Relaxed structures: amorphous Si20Ge16Te64

A learned potential made each cell by melting and quenching, and DFT then relaxed it at 0 K.

A cell of the glass, with its volume free (16 Ge, 20 Si and 64 Te atoms), relaxed in r2SCAN+rVV10:
100
Lattice="15.0054 0 0 0 15.0054 0 0 0 15.0054" pbc="T T T"
Si 14.298 1.354 0.21
Te 14.219 6.255 0.181
Si 9.103 14.148 0.394
Te 8.539 8.604 0.475
Te 11.019 12.498 0.683
Te 4.079 5.007 0.885
Te 14.858 14.044 1.142
Te 5.812 8.574 1.179
Te 3.383 11.874 1.286
Te 2.833 1.101 1.485
Te 9.564 1.414 1.48
Te 7.037 13.181 1.483
Te 13.254 2.877 1.915
Te 8.223 5.303 1.867
Te 14.407 10.181 1.906
Si 5.932 6.245 2.115
Ge 13.7 7.63 2.299
Ge 12.555 13.786 2.339
Si 3.793 3.159 2.616
Te 2.758 8.092 2.584
Si 1.812 10.458 2.692
Ge 11.682 1.024 2.936
Te 11.147 7.798 2.877
Te 6.1 2.277 3.193
Ge 8.816 12.665 3.568
Ge 4.436 12.084 3.728
Ge 1.724 14.529 3.707
Te 8.058 10.111 4.116
Ge 5.513 14.459 4.175
Te 14.738 6.604 4.425
Te 2.421 4.123 4.457
Te 12.953 12.371 4.494
Te 5.959 6.346 4.689
Si 4.184 8.314 4.695
Si 5.671 10.235 4.862
Te 2.06 11.684 4.937
Te 0.015 1.184 4.993
Te 11.142 0.944 5.506
Ge 5.763 3.628 5.513
Ge 11.466 7.463 5.456
Te 7.532 13.898 5.615
Si 13.259 14.584 5.658
Te 3.524 0.31 5.766
Te 13.747 8.661 5.994
Te 8.205 3.173 6.332
Te 11.728 5.042 6.523
Te 2.592 8.121 6.549
Ge 3.524 2.926 6.611
Te 9.27 8.063 6.764
Te 5.502 10.912 7.275
Ge 9.223 11.682 7.586
Te 14.268 13.553 7.866
Te 14.735 5.536 8.041
Te 11.669 10.416 8.099
Te 6.018 1.013 8.246
Si 10.012 6.064 8.165
Si 8.168 4.601 8.45
Te 6.048 5.863 8.641
Ge 4.152 8.924 8.643
Te 10.19 14.159 8.578
Si 12.124 12.675 9.029
Te 1.382 1.991 9.233
Te 2.276 5.726 9.247
Te 12.429 2.25 9.346
Te 4.04 14.43 9.44
Ge 14.309 0.485 9.673
Si 14.505 3.656 9.695
Te 7.524 8.507 9.728
Te 2.525 10.903 9.726
Te 11.476 6.433 10.212
Te 8.875 11.091 10.242
Te 8.827 3.16 10.445
Te 6.393 12.616 10.375
Si 6.758 1.717 10.565
Te 14.47 8.323 10.95
Te 4.727 3.115 11.278
Si 1.131 6.421 11.353
Te 12.791 12.264 11.422
Ge 3.138 0.887 11.555
Si 1.559 9.687 11.644
Si 14.124 14.377 11.824
Si 6.925 14.648 11.843
Te 14.69 4.472 12.148
Si 8.079 7.952 12.16
Si 10.321 7.159 12.408
Te 1.428 13.692 12.575
Te 2.792 7.708 12.761
Te 9.217 14.131 12.843
Te 6.559 6.081 12.873
Te 12.808 1.103 13.189
Te 7.725 10.147 13.352
Te 11.467 9.171 13.457
Te 5.005 14.701 13.49
Te 0.676 11.091 13.59
Te 10.598 5.075 13.838
Ge 14.089 8.594 13.784
Ge 4.859 2.439 13.986
Te 7.523 2.417 14.084
Si 8.157 4.838 14.366
Te 1.444 2.506 14.467

A cell of the glass, with its volume free (16 Ge, 20 Si and 64 Te atoms), relaxed in r2SCAN+rVV10:
100
Lattice="15.0954 0 0 0 15.0954 0 0 0 15.0954" pbc="T T T"
Ge 9.801 3.157 0.044
Te 8.887 5.793 0.265
Ge 11.78 13.915 0.282
Te 1.246 13.723 0.378
Te 8.96 14.304 0.475
Te 0.693 2.84 0.612
Te 12.355 11.479 1.027
Te 5.199 12.376 1.013
Te 13.114 0.938 1.078
Si 6.685 4.934 1.165
Te 12.568 7.637 1.428
Te 6.939 2.574 2.044
Te 5.928 8.51 2.209
Si 1.304 14.499 2.744
Te 10.96 3.984 2.818
Ge 10.336 6.713 2.778
Si 5.878 6.147 2.976
Te 3.129 1.136 3.147
Ge 14.72 11.018 3.082
Te 8.962 10.764 3.15
Si 11.235 11.839 3.286
Te 0.942 8.482 3.384
Te 3.574 5.246 3.453
Si 13.881 7.08 3.466
Te 14.02 15.084 3.533
Te 14.69 4.689 3.672
Ge 8.524 3.644 3.84
Te 6.223 14.073 3.89
Te 2.103 12.451 4.035
Te 10.644 14.223 3.969
Ge 8.442 12.935 4.549
Te 7.559 5.872 4.837
Te 12.821 10.777 4.944
Te 5.42 11.454 5.011
Ge 12.429 4.477 5.056
Ge 2.879 7.198 5.069
Te 12.169 7.11 5.356
Si 2.819 1.002 5.653
Te 8.62 1.844 5.68
Te 4.888 8.52 6.008
Te 0.801 2.37 6.156
Si 2.067 13.892 6.237
Si 7.51 11.808 6.456
Te 4.761 2.222 6.785
Te 14.701 13.897 6.783
Te 1.823 5.929 7.096
Te 12.532 2.737 7.179
Te 0.397 9.598 7.207
Te 9.022 9.955 7.287
Si 10.016 2.998 7.436
Te 11.225 13.305 7.8
Te 9.402 5.353 8.008
Si 0.547 11.936 8.127
Te 2.995 12.61 8.17
Te 5.835 6.869 8.538
Te 7.126 13.06 8.587
Te 1.166 1.581 8.784
Te 11.945 8.566 8.835
Si 9.383 11.914 8.873
Si 3.544 2.379 9.02
Si 3.393 6.506 8.983
Te 8.972 1.527 9.227
Si 14.268 9.329 9.399
Si 10.953 15.07 9.554
Te 12.903 1.458 9.972
Te 4.972 0.669 10.256
Te 14.52 5.496 10.276
Te 14.554 11.666 10.366
Te 3.353 4.449 10.507
Ge 10.247 5.082 10.519
Ge 12.177 6.622 10.577
Te 2.724 8.309 10.618
Si 0.254 7.817 10.845
Te 6.345 5.704 11.12
Te 10.022 11.427 11.253
Ge 10.657 2.737 11.623
Te 8.751 6.979 11.556
Ge 10.499 13.962 11.648
Te 1.182 0.801 12.058
Te 2.997 12.508 12.196
Si 3.584 15.017 12.235
Te 6.672 13.453 12.445
Te 12.083 8.025 12.786
Te 8.052 2.512 12.99
Si 14.579 8.079 13.036
Te 6.225 9.388 13.034
Te 12.688 14.288 12.963
Ge 8.675 15.055 13.003
Ge 14.768 3.922 13.273
Te 11.949 4.105 13.697
Te 14.956 10.39 13.89
Ge 4.221 11.071 14.029
Te 4.295 1.107 14.358
Te 0.505 6.213 14.423
Si 1.779 0.947 14.527
Te 4.887 5.193 14.541
Te 2.538 9.132 14.62
Te 8.361 10.199 14.614
Si 7.297 12.503 14.713
Ge 4.876 7.826 14.98

A cell of the glass, with its volume free (16 Ge, 20 Si and 64 Te atoms), relaxed in r2SCAN+rVV10:
100
Lattice="15.064 0 0 0 15.064 0 0 0 15.064" pbc="T T T"
Te 0.554 3.2 0.504
Ge 13.779 7.492 0.627
Te 5.504 3.443 0.979
Te 8.154 11.39 0.975
Te 12.157 5.45 1.075
Si 5.149 5.921 1.105
Te 0.409 14.223 1.092
Te 9.02 1.376 1.306
Te 2.757 6.602 1.413
Ge 5.864 10.087 1.705
Te 0.274 10.849 1.782
Te 11.59 13.27 1.906
Te 8.867 6.223 2.05
Si 13.779 3.842 2.118
Te 4.321 12.318 2.118
Si 1.981 4.349 2.258
Si 10.899 0.503 2.77
Si 3.921 3.176 2.925
Te 14.751 8.319 2.888
Te 9.806 8.644 2.915
Te 3.557 0.72 3.088
Te 6.323 6.856 3.111
Ge 2.47 11.092 3.392
Te 12.754 2.059 3.574
Ge 13.198 11.687 3.566
Ge 6.067 14.785 3.943
Te 0.182 4.808 3.98
Te 3.297 8.795 4.399
Si 9.69 0.171 4.792
Te 8.779 12.853 4.813
Te 14.423 13.763 4.776
Te 7.737 1.794 4.88
Te 4.868 4.205 5.061
Ge 1.412 12.336 5.273
Ge 9.08 8.24 5.422
Te 12.582 6.894 5.485
Te 1.552 1.362 5.595
Te 8.359 5.773 5.832
Te 7.04 9.783 5.904
Ge 3.861 2.216 6.457
Te 11.433 0.627 6.573
Te 5.299 14.986 6.595
Te 11.931 10.834 6.689
Si 11.034 8.459 6.772
Ge 2.971 13.566 6.797
Te 12.13 4.516 6.91
Ge 2.885 9.523 6.867
Te 0.511 10.505 6.885
Si 9.772 12.183 7.044
Te 1.144 6.234 7.554
Te 4.516 11.483 7.576
Si 9.947 5.455 7.746
Te 0.03 2.218 7.859
Te 8.142 10.753 8.309
Si 10.489 14.07 8.251
Te 5.295 6.664 8.416
Si 3.004 7.699 8.441
Si 1.388 4.084 8.892
Te 3.766 3.076 8.962
Te 10.527 7.546 9.029
Te 1.508 13.777 8.975
Te 8.378 4.017 9.065
Te 8.634 0.169 9.525
Te 12.325 13.493 9.902
Te 12.241 2.29 10.117
Ge 13.226 4.95 10.069
Te 13.958 8.895 10.301
Ge 3.567 12.335 10.255
Ge 2.404 0.981 10.403
Si 9.783 2.351 10.362
Te 4.939 14.793 10.53
Te 2.984 8.707 10.769
Si 5.1 7.218 10.874
Ge 12.551 11.029 11.013
Ge 9.139 12.555 10.961
Te 7.433 8.012 11.162
Te 0.688 4.262 11.261
Te 10.269 10.201 11.836
Te 6.767 11.825 12.125
Te 14.822 14.349 12.075
Te 11.763 5.748 12.213
Si 13.308 7.684 12.479
Te 8.755 2.774 12.65
Te 4.606 5.435 12.579
Si 4.533 14.542 13.025
Te 14.038 11.747 13.102
Te 3.091 12.476 13.367
Te 10.059 13.735 13.362
Te 2.939 1.365 13.614
Te 0.383 7.057 13.738
Te 8.174 7.225 13.795
Si 1.477 14.371 13.915
Si 10.136 1.22 14.085
Si 5.716 7.046 14.227
Si 7.706 12.931 14.169
Te 12.483 1.933 14.333
Te 12.207 9.149 14.315
Te 4.538 9.248 14.456
Ge 13.106 14.277 14.735
Te 6.281 14.952 14.76

A cell of the glass, with its volume free (16 Ge, 20 Si and 64 Te atoms), relaxed in r2SCAN+rVV10:
100
Lattice="15.0313 0 0 0 15.0313 0 0 0 15.0313" pbc="T T T"
Te 3.112 5.718 0.69
Te 10.796 6.338 0.823
Te 0.722 9.503 0.769
Te 4.46 9.433 1.269
Te 12.173 2.101 1.356
Te 10.165 13.057 1.391
Te 4.985 2.16 1.511
Te 0.885 2.397 1.555
Te 14.339 13.748 1.676
Si 3.03 3.628 2.11
Ge 9.886 4.111 2.163
Te 8.57 8.63 2.409
Te 13.573 9.713 2.427
Ge 11.98 14.655 2.386
Si 2.372 9.857 2.646
Te 3.055 13.881 2.581
Te 14.344 5.485 2.705
Si 0.936 0.235 2.885
Te 6.645 12.187 2.857
Te 7.165 5.027 2.996
Si 6.35 9.714 2.972
Te 8.064 0.881 3.113
Si 9.077 12.391 3.567
Si 14.382 7.702 3.69
Si 2.324 11.841 3.911
Te 1.874 7.971 4.346
Ge 10.749 2.498 4.421
Si 7.88 7.091 4.381
Te 3.367 4.47 4.483
Ge 7.191 2.878 4.648
Ge 11.448 6.061 4.593
Si 9.076 14.317 4.828
Te 10.019 10.493 4.894
Te 5.775 8.388 5.058
Te 0.09 11.951 5.112
Te 11.601 14.907 5.066
Te 0.397 1.091 5.213
Te 4.712 2.243 5.281
Te 12.787 3.852 5.66
Te 12.87 8.107 5.69
Te 3.913 11.457 5.874
Te 9.378 6.733 6.3
Si 0.866 13.956 6.45
Te 9.023 2.902 6.467
Te 3.413 14.035 6.641
Te 7.477 13.882 6.749
Ge 0.597 8.567 6.97
Te 10.935 11.85 7.197
Te 0.571 5.827 7.264
Te 5.386 5.735 7.735
Te 7.575 9.578 7.949
Si 8.534 11.937 8.038
Si 12.541 3.369 8.168
Te 14.408 13.394 8.425
Te 3.083 8.698 8.653
Te 14.913 2.703 8.829
Te 11.233 1.324 8.93
Te 6.943 1.736 8.855
Ge 3.052 5.97 9.125
Te 11.836 5.547 9.3
Si 5.775 3.957 9.437
Ge 14.314 6.339 9.505
Ge 13.654 0.572 9.653
Te 14.046 8.966 9.653
Te 9.434 8.884 9.862
Te 3.501 2.92 10.146
Te 7.916 12.754 10.335
Te 3.878 13.816 10.273
Si 5.078 0.99 10.394
Si 1.413 9.298 10.471
Te 11.785 12.289 10.526
Te 7.294 4.912 11.229
Te 1.085 11.648 11.348
Te 5.686 9.287 11.535
Ge 8.062 10.376 11.511
Ge 3.888 6.101 11.704
Ge 0.005 6.113 11.962
Te 14.172 0.235 12.18
Si 6.045 6.918 12.362
Ge 11.533 10.265 12.429
Te 1.981 7.849 12.542
Te 11.774 3.613 12.606
Si 12.304 13.619 12.555
Te 6.326 1.391 12.686
Te 0.768 3.786 12.841
Si 3.892 13.753 12.807
Te 10.113 14.844 13.145
Te 13.168 7.215 13.359
Si 3.134 4.555 13.466
Te 2.729 11.652 13.565
Ge 9.322 5.552 13.684
Te 2.432 0.522 13.792
Te 9.192 10.717 13.77
Te 6.212 13.869 13.822
Ge 4.206 2.396 14.043
Te 13.039 11.822 14.125
Si 10.793 1.998 14.194
Te 7.05 6.88 14.617
Ge 12.961 4.934 14.831
Te 8.599 3.13 14.92

A cell of the glass, with its volume free (16 Ge, 20 Si and 64 Te atoms), relaxed in r2SCAN+rVV10:
100
Lattice="15.1689 0 0 0 15.1689 0 0 0 15.1689" pbc="T T T"
Si 2.06 0.89 0.323
Te 3.313 11.346 0.286
Si 10.52 11.66 0.303
Si 12.404 13.014 0.314
Si 9.133 2.561 0.59
Te 10.717 4.473 0.716
Si 8.924 8.563 0.875
Si 6.739 5.678 1.011
Te 7.09 10.34 1.147
Ge 0.944 12.035 1.098
Te 6.728 3.157 1.182
Te 11.274 9.445 1.21
Te 7.536 14.297 1.167
Ge 0.203 5.74 1.436
Te 2.745 2.965 1.501
Te 4.421 6.428 1.659
Si 8.722 12.167 1.711
Ge 4.194 13.712 2.187
Ge 9.333 0.711 2.291
Te 1.488 14.41 2.264
Te 13.039 2.143 2.355
Te 8.344 6.813 2.615
Te 13.118 13.458 2.661
Si 11.971 4.319 2.945
Te 13.227 6.499 2.862
Te 0.335 10.256 2.914
Ge 0.895 4.005 3.13
Ge 10.839 14.327 3.58
Te 4.133 11.568 4.138
Te 9.366 12.218 4.123
Te 4.799 2.754 4.41
Te 4.743 0.011 4.528
Te 14.799 2.134 4.483
Te 8.237 1.438 4.605
Si 1.736 11.219 4.761
Te 2.025 5.513 5.019
Te 11.15 4.382 5.326
Te 12.543 10.971 5.705
Te 0.718 13.352 5.8
Te 11.852 0.027 5.853
Si 10.317 2.046 5.885
Te 6.794 5.16 6.099
Si 3.232 3.66 6.172
Te 5.286 8.849 6.326
Te 9.355 8.826 6.386
Te 1.403 9.586 6.684
Ge 3.771 13.471 6.715
Te 6.634 12.845 6.955
Ge 14.709 11.41 7.106
Te 1.752 1.999 7.306
Si 11.656 9.304 7.344
Si 4.989 4.218 7.619
Si 6.344 7.027 7.733
Te 13.079 7.218 7.747
Ge 5.716 10.655 8.131
Ge 3.731 0.499 8.209
Te 9.649 2.674 8.287
Te 5.885 1.998 8.392
Te 13.262 1.522 8.5
Si 8.278 8.042 8.538
Te 0.199 4.948 9.145
Te 3.496 11.702 9.178
Te 4.843 5.976 9.449
Te 7.291 13.966 9.403
Te 13.969 12.271 9.468
Te 15.079 14.791 9.554
Te 11.447 10.091 9.747
Si 11.172 1.435 9.913
Si 11.831 7.592 9.936
Te 9.549 6.438 10.006
Te 7.306 9.853 10.019
Te 1.488 8.428 10.336
Te 10.948 14.136 10.386
Ge 4.999 13.421 10.541
Te 3.458 0.375 10.967
Te 0.407 2.906 11.105
Ge 0.104 6.472 11.251
Te 11.299 2.916 11.966
Te 12.83 6.899 12.116
Ge 1.544 13.803 12.104
Te 7.131 4.161 12.298
Te 7.796 0.276 12.567
Te 2.125 9.829 12.675
Te 5.722 12.293 12.739
Si 9.996 14.15 12.726
Si 0.841 4.767 12.806
Te 3.304 4.502 13.088
Te 5.228 8.017 13.119
Te 9.714 11.659 13.069
Ge 8.974 2.504 13.256
Te 0.413 0.62 13.603
Te 9.243 7.683 13.703
Ge 3.525 13.311 13.701
Ge 7.072 6.286 13.832
Te 14.353 11.832 14.31
Te 11.646 0.01 14.374
Si 3.585 6.64 14.43
Te 14.387 4.236 14.635
Te 1.376 7.902 14.625
Te 4.414 0.373 14.807

A cell of the glass, with its volume free (16 Ge, 20 Si and 64 Te atoms), relaxed in r2SCAN+rVV10:
100
Lattice="15.2087 0 0 0 15.2087 0 0 0 15.2087" pbc="T T T"
Te 11.389 3.393 0.414
Si 12.035 0.931 0.532
Si 0.983 5.056 0.488
Ge 9.899 9.942 0.648
Si 2.804 8.436 1.011
Ge 4.66 0.939 1.377
Te 12.294 11.052 1.396
Te 6.013 13.935 1.398
Te 13.044 6.987 1.731
Te 2.896 6.056 1.814
Te 6.099 3.029 1.885
Te 7.269 6.534 1.901
Si 12.887 4.493 2.132
Te 15.193 3.463 2.206
Ge 2.517 12.756 2.444
Si 11.662 0.076 2.675
Te 8.427 8.935 2.742
Te 2.448 0.566 2.847
Te 15.057 12.584 3.049
Te 9.299 0.794 3.123
Te 2.693 9.891 3.092
Ge 11.439 12.874 3.069
Ge 15.121 9.946 3.152
Te 5.726 10.227 3.262
Te 8.921 12.091 3.406
Te 13.371 0.867 4.346
Si 6.101 2.531 4.361
Te 12.026 4.882 4.479
Te 6.226 0.067 4.965
Te 3.855 3.599 5.005
Te 11.281 8.679 5.027
Te 8.053 3.958 5.225
Ge 3.638 15.118 5.159
Si 9.607 1.925 5.332
Si 10.124 10.913 5.313
Si 11.869 2.577 5.454
Te 3.507 7.358 5.596
Si 5.297 11.209 5.648
Te 11.881 12.681 5.685
Te 3.175 12.625 5.921
Te 0.835 4.998 6.131
Te 0.644 9.559 6.134
Ge 5.259 5.529 6.437
Te 7.343 8.093 6.633
Ge 4.952 9.135 6.778
Ge 3.041 1.654 6.89
Ge 8.62 10.341 7.092
Te 0.722 0.407 7.323
Te 6.881 12.268 7.325
Te 8.991 0.699 7.446
Ge 0.425 7.206 7.498
Ge 12.109 9.048 7.454
Te 12.59 2.591 7.843
Ge 14.041 10.497 7.801
Ge 2.096 3.8 8.219
Te 9.093 4.888 8.35
Te 13.143 6.835 8.392
Te 4.88 0.98 8.647
Si 10.186 2.617 8.629
Te 13.739 12.95 8.699
Te 4.204 5.314 8.957
Te 10.281 10.012 9.046
Ge 2.487 7.393 9.127
Te 3.943 9.544 9.138
Si 1.285 0.039 9.781
Te 0.024 4.409 9.866
Te 14.95 9.498 10.074
Te 2.346 13.03 10.227
Si 0.076 11.957 10.448
Te 10.46 14.592 10.419
Te 3.018 1.743 10.526
Te 10.406 5.45 10.762
Te 14.297 0.668 10.868
Te 10.334 2.252 11.111
Te 7.518 9.366 11.49
Te 7.611 13.527 11.531
Te 2.498 7.259 11.759
Si 0.746 5.487 12.018
Te 7.862 5.3 12.361
Si 8.619 11.426 12.546
Te 11.17 11.383 12.537
Te 5.272 12.286 12.652
Si 11.325 13.911 12.665
Te 13.7 6.381 12.819
Te 14.635 11.975 12.864
Ge 13.698 14.365 12.917
Si 7.997 7.651 13.312
Te 1.481 3.689 13.64
Te 5.272 5.194 13.957
Te 4.179 1.006 14.052
Te 10.324 7.874 14.285
Si 4.533 13.743 14.532
Te 10.076 15.075 14.518
Si 6.278 7.253 14.895
Te 4.758 9.292 14.888
Te 0.656 9.056 15.019
Te 7.922 11.402 14.962
Te 2.309 12.667 14.972
Si 14.712 6.799 15.082
Te 14.38 0.243 15.16
